Relaxed structures: Fd-3m Co3O4(100) on I-42m Cu2CdGeSe4(001)

1 cell of Co3O4(100) on 1 of Cu2CdGeSe4(001), with [011] along [100]; the film is strained by +1.4% and +1.4% in the plane and −1.6% along its normal. The learned potential PET-MAD placed the film on the substrate, for up to three pairs of terminations. DFT then relaxed up to 6 Å on each side of the interface, with the rest of the substrate held and the rest of the film rigid, and the same atoms of each slab alone.

The interface (4 Cd, 33 Co, 8 Cu, 4 Ge, 44 O and 16 Se atoms), relaxed in r2SCAN+rVV10:
109
Lattice="5.754 0 0 0 5.754 0 0 0 56" pbc="T T F"
Cu 2.879 0.012 6.665
Se 4.601 1.435 6.721
Se 1.166 4.33 6.718
Cd 2.874 2.876 8.173
Ge 5.753 5.752 8.247
Se 1.338 1.329 9.735
Se 4.413 4.424 9.734
Cu 2.877 0 10.984
Cu 0 2.877 10.984
Se 4.204 1.55 12.247
Se 1.55 4.204 12.247
Cd 0 0 13.743
Ge 2.877 2.877 13.743
Se 1.55 1.55 15.239
Se 4.204 4.204 15.239
Cu 2.877 0 16.503
Cu 0 2.877 16.503
Se 4.427 1.327 17.766
Se 1.327 4.427 17.766
Ge 0 0 19.262
Cd 2.877 2.877 19.262
Se 1.327 1.327 20.758
Se 4.427 4.427 20.758
Cu 5.721 2.851 22.018
Cu 2.864 5.743 22.009
Se 4.212 1.49 23.291
Se 1.56 4.16 23.255
Ge 2.869 2.821 24.777
Cd 0.067 5.694 24.772
Se 1.277 1.81 26.229
Se 4.052 4.295 26.278
O 4.113 1.327 27.433
Co 2.602 0.265 27.498
Cu 5.518 0.139 27.611
O 1.258 4.771 27.625
Co 4.196 2.913 28.412
O 2.583 0.226 29.428
Co 1.346 1.641 29.514
O 0.045 3.091 29.523
O 2.616 3.103 29.524
Co 1.319 4.536 29.48
O 0.091 0.237 29.571
Co 4.186 0.213 30.489
O 1.333 1.841 31.399
Co 2.768 3.095 31.445
Co 5.638 3.09 31.442
O 1.332 4.345 31.381
O 4.197 1.827 31.54
O 4.199 4.356 31.539
Co 1.316 0.207 32.435
O 2.909 3.091 33.332
O 5.489 3.091 33.332
Co 4.199 1.652 33.434
Co 4.199 4.529 33.434
O 2.909 0.214 33.535
O 5.489 0.214 33.535
Co 1.322 3.091 34.421
O 4.199 1.504 35.307
O 4.199 4.678 35.307
Co 2.76 0.214 35.408
Co 5.637 0.214 35.408
O 1.322 1.504 35.51
O 1.322 4.678 35.51
Co 4.199 3.091 36.396
O 0.032 0.214 37.281
O 2.612 0.214 37.281
Co 1.322 1.652 37.383
Co 1.322 4.529 37.383
O 0.032 3.091 37.485
O 2.612 3.091 37.485
Co 4.199 0.214 38.37
O 1.322 1.801 39.256
O 1.322 4.381 39.256
Co 2.76 3.091 39.358
Co 5.637 3.091 39.358
O 4.199 1.801 39.459
O 4.199 4.381 39.459
Co 1.322 0.214 40.345
O 2.909 3.091 41.231
O 5.489 3.091 41.231
Co 4.199 1.652 41.332
Co 4.199 4.529 41.332
O 2.909 0.214 41.434
O 5.489 0.214 41.434
Co 1.322 3.091 42.32
O 4.199 1.504 43.205
O 4.199 4.678 43.205
Co 2.76 0.214 43.307
Co 5.637 0.214 43.307
O 1.322 1.504 43.409
O 1.322 4.678 43.409
Co 4.199 3.091 44.294
O 0.032 0.214 45.18
O 2.612 0.214 45.18
Co 1.322 1.652 45.282
Co 1.322 4.529 45.282
O 0.032 3.091 45.384
O 2.612 3.091 45.384
Co 4.199 0.214 46.269
O 1.322 1.801 47.155
O 1.322 4.381 47.155
Co 2.76 3.091 47.257
Co 5.637 3.091 47.257
O 4.199 1.801 47.358
O 4.199 4.381 47.358
Co 1.322 0.214 48.244
O 2.909 3.091 49.13
Co 4.199 1.652 49.231
O 5.489 0.214 49.333

The strained slab of Fd-3m Co3O4(100) alone (33 Co and 44 O atoms), relaxed in r2SCAN+rVV10:
77
Lattice="5.754 0 0 0 5.754 0 0 0 35.84" pbc="T T F"
O 3.783 1.44 6.894
Co 2.591 0.249 7.14
O 1.566 4.654 7.181
Co 4.174 2.639 8.151
O 0.093 0.176 9.037
O 2.581 0.189 8.986
Co 1.306 4.486 8.982
Co 1.31 1.562 9.087
O 0.041 3.035 9.06
O 2.582 3.04 9.116
Co 4.249 0.146 9.988
O 1.293 4.302 10.919
O 1.297 1.793 10.963
Co 2.734 3.045 11.003
Co 5.61 3.045 10.994
O 4.172 1.769 11.081
O 4.17 4.312 11.084
Co 1.288 0.15 11.986
O 2.881 3.046 12.882
O 5.461 3.046 12.882
Co 4.171 1.607 12.983
Co 4.171 4.484 12.983
O 2.881 0.169 13.085
O 5.461 0.169 13.085
Co 1.294 3.046 13.971
O 4.171 1.459 14.856
O 4.171 4.632 14.856
Co 2.732 0.169 14.958
Co 5.609 0.169 14.958
O 1.294 1.459 15.06
O 1.294 4.632 15.06
Co 4.171 3.046 15.945
O 0.004 0.169 16.831
O 2.584 0.169 16.831
Co 1.294 1.607 16.933
Co 1.294 4.484 16.933
O 0.004 3.046 17.034
O 2.584 3.046 17.034
Co 4.171 0.169 17.92
O 1.294 1.755 18.806
O 1.294 4.336 18.806
Co 2.732 3.046 18.907
Co 5.609 3.046 18.907
O 4.171 1.755 19.009
O 4.171 4.336 19.009
Co 1.294 0.169 19.895
O 2.881 3.046 20.78
O 5.461 3.046 20.78
Co 4.171 1.607 20.882
Co 4.171 4.484 20.882
O 2.881 0.169 20.984
O 5.461 0.169 20.984
Co 1.294 3.046 21.869
O 4.171 1.459 22.755
O 4.171 4.632 22.755
Co 2.732 0.169 22.857
Co 5.609 0.169 22.857
O 1.294 1.459 22.959
O 1.294 4.632 22.959
Co 4.171 3.046 23.844
O 0.004 0.169 24.73
O 2.584 0.169 24.73
Co 1.294 1.607 24.831
Co 1.294 4.484 24.831
O 0.004 3.046 24.933
O 2.584 3.046 24.933
Co 4.171 0.169 25.819
O 1.294 1.755 26.705
O 1.294 4.336 26.705
Co 2.732 3.046 26.806
Co 5.609 3.046 26.806
O 4.171 1.755 26.908
O 4.171 4.336 26.908
Co 1.294 0.169 27.794
O 2.881 3.046 28.679
Co 4.171 1.607 28.781
O 5.461 0.169 28.883
